Computed properties of Ag2NiSnS4 (I-4)

Ag2NiSnS4 was modelled from Ag2MnSnS4 (I-4; itself a constructed crystal) by replacing Mn by Ni.

Method
The geometry is from PBEsol (our DFT code, 420 eV cutoff) under symmetry constraints. Single-point runs followed with mBEEF (VASP). Values from the machine-learned potential PET-OMat-S follow a separate relaxation.

Computing times, on virtual CPUs of a shared AMD EPYC server
Method | k-points | One run
PBEsol (our DFT code) | 6×6×3 | 3.3 min on 1 CPU
mBEEF (VASP) | 6×6×3 | not given
r2SCAN (our DFT code) | 6×6×3 | 98 s on 2 CPUs
HSE06 (VASP) | 3×3×2 | not given
PET-OMat-S | n/a | under 1 s on 1 CPU
PBEsol+DMFT (w2dynamics) | 6×6×6 | not given
One run is the wall time to compute the 16-atom cell from scratch, at fixed geometry with those k-points, plus any analysis of its bands, orbitals and charges, which differs between methods. DMFT's k-points and times are for primitive cells, which can have fewer atoms, and one run covers its bands and all the iterations of its loop.

The formation energy's elemental references include the S8 molecule. mBEEF is a meta-GGA that was fitted to molecules, solids and adsorption together. The density of states is a broadened average over interpolated bands, and can be 20% or more from the value at the Fermi level itself. Bulk Ag2NiSnS4 was computed with one antiparallel order, which can lower its symmetry. At its relaxed geometry under PBEsol, the parallel order ends within 15 meV per magnetic atom, so the true order is left open. A review of the runs doubts the band gap and density of states from r2SCAN (our DFT code), as the run may have ended in a false, metastable or unconverged electronic or spin state.

Properties
Property | Method and value
Formation energy (eV/atom) | PBEsol gives −0.242, PET-OMat-S gives −0.229
Volume per atom (Å³) | PBEsol gives 21.15, PET-OMat-S gives 22.46
Bulk modulus (GPa) | PBEsol gives 70, PET-OMat-S gives 56
Density of states within 0.4 eV of E_F (states/eV per atom) | PBEsol gives 0.59, mBEEF gives 0.36

It has no band gap in PBEsol, and the states at the Fermi level are mainly Ni d and S p. The hybrid HSE06 in our DFT code has no result, as its electronic state failed the program's own checks. Dynamical mean-field theory (PBEsol+DMFT in w2dynamics; U = 8.5 eV and J = 0.93 eV on Ni d; a static U of 3 eV on S p) describes the paramagnet at 600 K. Such results depend on U and J, and some true Mott insulators stay metals. The paramagnet is a Fermi liquid. It has a mass enhancement of 1.6 and no large unscreened d moment.

Stability
At 0 K, PBEsol finds no imaginary vibration at the zone centre, though r2SCAN in our DFT code finds it unstable, with imaginary vibration at the zone centre (down to 1028i cm⁻¹).

Structure
data_Ag2NiSnS4
_symmetry_space_group_name_H-M 'I-4'
_symmetry_Int_Tables_number 82
_cell_length_a 5.591
_cell_length_b 5.591
_cell_length_c 10.828
_cell_angle_alpha 90
_cell_angle_beta 90
_cell_angle_gamma 90
loop_
_atom_site_label
_atom_site_fract_x
_atom_site_fract_y
_atom_site_fract_z
S1 0.2741 0.2721 0.1142
Ni1 0 0 0.5
Ag1 0 0 0
Ag2 0 0.5 0.25
Sn1 0.5 0 0.25